Relaxed structures: Cmcm TiSi2(010) on Pnma SrCaSn(100)

4 cells of TiSi2(010) on 1 of SrCaSn(100), with [10-1] along [010]; the film is strained by +2.7% and −4.2% in the plane and +0.5% along its normal. The learned potential PET-MAD placed the film on the substrate, for up to three pairs of terminations. DFT then relaxed up to 6 Å on each side of the interface, with the rest of the substrate held and the rest of the film rigid, and the same atoms of each slab alone.

The interface (12 Ca, 32 Si, 12 Sn, 12 Sr and 16 Ti atoms), relaxed in r2SCAN+rVV10:
84
Lattice="5.1412 0 0 0 9.6068 0 0 0 51.2" pbc="T T F"
Sr 1.284 7.885 6.674
Ca 1.282 3.959 7.309
Sn 3.857 5.95 7.928
Sn 1.285 1.097 8.52
Ca 3.857 9.056 9.165
Sr 3.857 3.086 10.134
Sr 1.288 6.578 10.564
Ca 1.284 0.694 11.674
Sn 3.856 8.554 12.375
Sn 1.285 3.751 12.608
Ca 3.856 5.484 13.341
Sr 3.856 1.752 14.414
Sr 1.285 7.855 14.778
Ca 1.285 4.123 15.851
Sn 3.856 5.856 16.584
Sn 1.285 1.053 16.817
Ca 3.856 8.927 17.55
Sr 3.856 3.052 18.623
Sr 1.285 6.555 18.986
Ca 1.285 0.68 20.059
Sn 3.856 8.554 20.792
Sn 1.285 3.751 21.026
Ca 3.856 5.484 21.759
Sr 3.856 1.752 22.831
Sr 1.285 7.855 23.195
Ca 1.285 4.123 24.268
Sn 3.856 5.856 25.001
Sn 1.285 1.053 25.234
Ca 3.852 8.889 25.976
Sr 3.853 3.023 26.949
Sr 1.279 6.475 27.471
Ca 1.276 0.436 28.475
Sn 3.843 8.39 29.122
Sn 1.282 3.6 29.238
Ca 3.835 5.647 30.54
Sr 3.854 1.758 30.666
Si 1.263 3.844 31.939
Si 1.26 8.673 32.424
Ti 3.839 8.606 32.94
Ti 1.27 6.169 33.13
Ti 1.285 1.533 33.168
Ti 3.839 3.803 33.198
Si 3.847 1.393 33.736
Si 3.857 6.216 33.671
Si 0.178 0.017 34.921
Si 0.123 4.884 35.04
Si 2.438 7.553 34.958
Si 2.478 2.711 35.11
Ti 2.646 5.09 35.845
Ti 5.08 7.333 35.846
Ti 2.653 0.25 35.853
Ti 5.092 2.508 35.853
Si 1.295 1.389 37.819
Si 1.3 3.795 37.812
Si 3.87 3.796 37.804
Si 1.3 6.198 37.815
Si 3.872 6.199 37.847
Si 1.299 8.597 37.816
Si 3.872 8.597 37.802
Si 3.869 1.388 37.85
Ti 0.015 0.192 39.832
Ti 2.585 2.594 39.832
Ti 0.015 4.996 39.832
Ti 2.585 7.397 39.832
Si 2.588 0.192 40.458
Si 0.018 2.593 40.458
Si 2.588 4.995 40.458
Si 0.018 7.397 40.458
Si 1.302 1.393 42.071
Si 3.872 3.795 42.071
Si 1.302 6.196 42.071
Si 3.872 8.598 42.071
Ti 3.87 1.393 42.586
Ti 1.299 3.795 42.586
Ti 3.87 6.196 42.586
Ti 1.299 8.598 42.586
Si 0.009 0.193 44.609
Si 2.59 0.19 44.621
Si 0.02 2.592 44.621
Si 2.58 2.595 44.609
Si 0.009 4.997 44.609
Si 2.59 4.993 44.621
Si 0.02 7.395 44.621
Si 2.58 7.398 44.609

The strained slab of Cmcm TiSi2(010) alone (32 Si and 16 Ti atoms), relaxed in r2SCAN+rVV10:
48
Lattice="5.1412 0 0 0 9.6068 0 0 0 25.6" pbc="T T F"
Si 3.861 6.18 6.547
Si 3.86 1.377 6.561
Ti 1.29 1.378 6.949
Ti 1.29 6.181 6.946
Ti 3.86 3.78 7.016
Ti 3.861 8.581 7.016
Si 1.289 3.78 7.494
Si 1.29 8.582 7.494
Si 5.028 0.305 8.871
Si 2.691 2.451 8.872
Si 5.026 5.11 8.869
Si 2.693 7.253 8.87
Ti 2.515 0.109 9.698
Ti 0.063 2.647 9.698
Ti 2.514 4.912 9.699
Ti 0.064 7.45 9.699
Si 1.289 1.378 11.656
Si 3.86 1.378 11.67
Si 1.289 3.78 11.691
Si 3.86 3.78 11.672
Si 1.289 6.181 11.657
Si 3.859 6.181 11.67
Si 1.289 8.583 11.691
Si 3.86 8.583 11.672
Ti 0.004 0.177 13.688
Ti 2.574 2.579 13.688
Ti 0.004 4.981 13.688
Ti 2.574 7.382 13.688
Si 2.577 0.176 14.314
Si 0.007 2.578 14.314
Si 2.577 4.98 14.314
Si 0.007 7.382 14.314
Si 1.291 1.378 15.927
Si 3.861 3.779 15.927
Si 1.291 6.181 15.927
Si 3.861 8.583 15.927
Ti 3.859 1.378 16.443
Ti 1.288 3.78 16.443
Ti 3.859 6.181 16.443
Ti 1.288 8.583 16.443
Si 2.579 0.175 18.477
Si 5.139 0.178 18.465
Si 0.009 2.577 18.477
Si 2.569 2.58 18.465
Si 2.579 4.978 18.477
Si 5.139 4.982 18.465
Si 0.009 7.38 18.477
Si 2.569 7.383 18.465

The interface (12 Ca, 32 Si, 12 Sn, 12 Sr and 16 Ti atoms), relaxed in r2SCAN+rVV10:
84
Lattice="5.1412 0 0 0 9.6068 0 0 0 51.84" pbc="T T F"
Sr 1.284 7.885 6.736
Ca 1.282 3.959 7.371
Sn 3.857 5.95 7.99
Sn 1.285 1.097 8.582
Ca 3.857 9.056 9.227
Sr 3.857 3.086 10.196
Sr 1.288 6.578 10.626
Ca 1.284 0.694 11.736
Sn 3.856 8.554 12.437
Sn 1.285 3.751 12.671
Ca 3.856 5.484 13.403
Sr 3.856 1.752 14.476
Sr 1.285 7.855 14.84
Ca 1.285 4.123 15.913
Sn 3.856 5.856 16.646
Sn 1.285 1.053 16.879
Ca 3.856 8.927 17.612
Sr 3.856 3.052 18.685
Sr 1.285 6.555 19.049
Ca 1.285 0.68 20.122
Sn 3.856 8.554 20.854
Sn 1.285 3.751 21.088
Ca 3.856 5.484 21.821
Sr 3.856 1.752 22.893
Sr 1.285 7.855 23.257
Ca 1.285 4.123 24.33
Sn 3.856 5.856 25.063
Sn 1.285 1.053 25.296
Ca 3.855 8.896 25.978
Sr 3.844 3.029 27.114
Sr 1.275 6.474 27.577
Ca 1.274 0.447 28.525
Sn 3.853 8.393 29.07
Sn 1.243 3.635 29.635
Ca 3.844 5.661 30.668
Sr 3.827 1.646 30.889
Si 1.077 3.797 32.401
Si 1.011 8.669 32.91
Si 3.589 6.232 33.54
Ti 1.023 6.226 33.709
Ti 1.027 1.465 33.758
Si 3.591 1.464 33.788
Ti 3.591 3.851 33.775
Ti 3.581 8.648 33.777
Si 2.301 5.047 35.713
Si 4.878 5.048 35.714
Si 2.29 7.449 35.726
Si 4.886 7.448 35.721
Si 2.283 0.236 35.755
Si 4.887 0.236 35.755
Si 2.3 2.655 35.754
Si 4.881 2.656 35.751
Ti 3.587 1.444 37.746
Ti 3.589 6.245 37.729
Ti 1.017 3.848 37.767
Ti 1.015 8.644 37.772
Si 1.017 1.443 38.362
Si 3.587 3.845 38.362
Si 1.017 6.246 38.362
Si 3.587 8.648 38.362
Si 2.303 0.242 39.947
Si 4.873 2.644 39.947
Si 2.303 5.045 39.947
Si 4.873 7.447 39.947
Ti 4.873 0.242 40.524
Ti 2.302 2.643 40.524
Ti 4.873 5.045 40.524
Ti 2.302 7.447 40.524
Si 1.018 1.446 42.536
Si 3.589 1.445 42.525
Si 1.018 3.847 42.525
Si 3.588 3.847 42.536
Si 1.018 6.249 42.536
Si 3.589 6.248 42.525
Si 1.018 8.65 42.525
Si 3.588 8.651 42.536
Ti 2.299 0.24 44.496
Ti 4.87 2.642 44.496
Ti 2.299 5.044 44.496
Ti 4.87 7.446 44.496
Si 4.871 0.24 45.12
Si 2.301 2.642 45.12
Si 4.871 5.044 45.12
Si 2.301 7.446 45.12

The strained slab of Cmcm TiSi2(010) alone (32 Si and 16 Ti atoms), relaxed in r2SCAN+rVV10:
48
Lattice="5.1412 0 0 0 9.6068 0 0 0 25.6" pbc="T T F"
Si 3.581 1.444 6.924
Si 1.011 3.846 6.925
Si 3.582 6.248 6.925
Si 1.011 8.649 6.924
Ti 1.011 1.444 7.417
Ti 3.581 3.846 7.417
Ti 1.011 6.248 7.417
Ti 3.582 8.65 7.417
Si 2.296 0.244 9.394
Si 4.866 0.245 9.395
Si 2.296 2.646 9.395
Si 4.867 2.646 9.394
Si 2.296 5.048 9.394
Si 4.866 5.048 9.395
Si 2.296 7.45 9.395
Si 4.867 7.449 9.394
Ti 3.581 1.445 11.399
Ti 1.011 3.847 11.399
Ti 3.581 6.248 11.399
Ti 1.011 8.65 11.399
Si 1.011 1.445 12.013
Si 3.581 3.847 12.013
Si 1.011 6.248 12.013
Si 3.581 8.65 12.013
Si 2.297 0.244 13.599
Si 4.867 2.646 13.599
Si 2.297 5.047 13.599
Si 4.867 7.449 13.599
Ti 4.867 0.244 14.176
Ti 2.296 2.645 14.176
Ti 4.867 5.047 14.176
Ti 2.296 7.449 14.176
Si 1.012 1.447 16.187
Si 3.583 1.447 16.177
Si 1.012 3.849 16.177
Si 3.582 3.849 16.187
Si 1.012 6.251 16.187
Si 3.583 6.25 16.177
Si 1.012 8.652 16.177
Si 3.582 8.652 16.187
Ti 2.293 0.242 18.148
Ti 4.864 2.644 18.148
Ti 2.293 5.046 18.148
Ti 4.864 7.448 18.148
Si 4.865 0.242 18.772
Si 2.295 2.644 18.772
Si 4.865 5.046 18.772
Si 2.295 7.447 18.772

The interface (12 Ca, 32 Si, 12 Sn, 12 Sr and 16 Ti atoms), relaxed in r2SCAN+rVV10:
84
Lattice="5.1412 0 0 0 9.6068 0 0 0 51.2" pbc="T T F"
Sr 1.284 7.885 6.504
Ca 1.282 3.959 7.138
Sn 3.857 5.95 7.758
Sn 1.285 1.097 8.349
Ca 3.857 9.056 8.994
Sr 3.857 3.086 9.964
Sr 1.288 6.578 10.393
Ca 1.284 0.694 11.504
Sn 3.856 8.554 12.204
Sn 1.285 3.751 12.438
Ca 3.856 5.484 13.171
Sr 3.856 1.752 14.244
Sr 1.285 7.855 14.607
Ca 1.285 4.123 15.68
Sn 3.856 5.856 16.413
Sn 1.285 1.053 16.646
Ca 3.856 8.927 17.379
Sr 3.856 3.052 18.452
Sr 1.285 6.555 18.816
Ca 1.285 0.68 19.889
Sn 3.856 8.554 20.622
Sn 1.285 3.751 20.855
Ca 3.856 5.484 21.588
Sr 3.856 1.752 22.661
Sr 1.285 7.855 23.024
Ca 1.285 4.123 24.097
Sn 3.856 5.856 24.83
Sn 1.285 1.053 25.064
Ca 3.855 8.89 25.771
Sr 3.863 3.065 26.942
Sr 1.287 6.423 27.411
Ca 1.289 0.451 28.305
Sn 3.855 8.325 28.854
Sn 1.296 3.575 29.341
Ca 3.851 5.546 30.594
Sr 3.867 1.604 30.758
Si 5.082 4.045 33.118
Si 2.582 4.051 33.131
Si 0.024 8.945 33.139
Si 2.541 6.513 33.209
Si 5.125 6.514 33.23
Si 2.5 8.94 33.175
Si 0 1.695 33.539
Si 2.519 1.699 33.507
Ti 1.272 5.282 35.255
Ti 3.828 7.721 35.273
Ti 1.27 0.485 35.416
Ti 3.823 2.917 35.412
Si 3.842 5.322 35.818
Si 3.832 0.505 35.894
Si 1.263 2.898 35.925
Si 1.255 7.684 35.858
Si 2.554 1.696 37.525
Si 5.11 4.116 37.493
Si 2.554 6.498 37.46
Si 5.115 8.896 37.498
Ti 5.118 1.699 38.122
Ti 2.547 4.101 38.122
Ti 5.118 6.502 38.122
Ti 2.547 8.904 38.122
Si 1.262 0.498 40.11
Si 3.831 0.5 40.109
Si 1.261 2.902 40.109
Si 3.833 2.9 40.11
Si 1.262 5.301 40.11
Si 3.831 5.304 40.109
Si 1.261 7.706 40.109
Si 3.833 7.703 40.11
Ti 2.545 1.698 42.067
Ti 5.116 4.1 42.067
Ti 2.545 6.502 42.067
Ti 5.116 8.903 42.067
Si 5.117 1.697 42.759
Si 2.547 4.099 42.759
Si 5.117 6.501 42.759
Si 2.547 8.902 42.759
Si 1.257 0.497 44.484
Si 3.827 2.898 44.484
Si 1.257 5.3 44.484
Si 3.827 7.702 44.484
Ti 3.829 0.497 44.682
Ti 1.259 2.899 44.682
Ti 3.829 5.3 44.682
Ti 1.259 7.702 44.682

The strained slab of Cmcm TiSi2(010) alone (32 Si and 16 Ti atoms), relaxed in r2SCAN+rVV10:
48
Lattice="5.1412 0 0 0 9.6068 0 0 0 25.6" pbc="T T F"
Si 2.549 1.689 7.024
Si 5.119 4.091 7.023
Si 2.55 6.493 7.024
Si 5.12 8.894 7.024
Si 5.118 1.689 7.074
Si 2.548 4.091 7.073
Si 5.117 6.492 7.074
Si 2.548 8.893 7.074
Ti 3.834 2.89 9.15
Ti 1.263 5.291 9.149
Ti 1.263 0.488 9.15
Ti 3.834 7.693 9.15
Si 3.834 0.488 9.629
Si 1.263 2.89 9.629
Si 3.834 5.291 9.629
Si 1.263 7.693 9.629
Si 2.549 1.689 11.265
Si 5.119 4.09 11.265
Si 2.549 6.492 11.265
Si 5.119 8.894 11.265
Ti 5.119 1.689 11.913
Ti 2.549 4.09 11.913
Ti 5.119 6.492 11.913
Ti 2.549 8.894 11.913
Si 1.264 0.488 13.901
Si 3.833 0.49 13.9
Si 1.262 2.892 13.9
Si 3.834 2.89 13.901
Si 1.264 5.291 13.901
Si 3.833 5.294 13.9
Si 1.262 7.696 13.9
Si 3.834 7.693 13.901
Ti 2.546 1.688 15.858
Ti 5.117 4.09 15.858
Ti 2.546 6.492 15.858
Ti 5.117 8.893 15.858
Si 5.119 1.687 16.55
Si 2.548 4.089 16.55
Si 5.119 6.491 16.55
Si 2.548 8.892 16.55
Si 1.258 0.487 18.274
Si 3.829 2.889 18.274
Si 1.258 5.29 18.274
Si 3.829 7.692 18.274
Ti 3.831 0.487 18.473
Ti 1.26 2.889 18.473
Ti 3.831 5.29 18.473
Ti 1.26 7.692 18.473
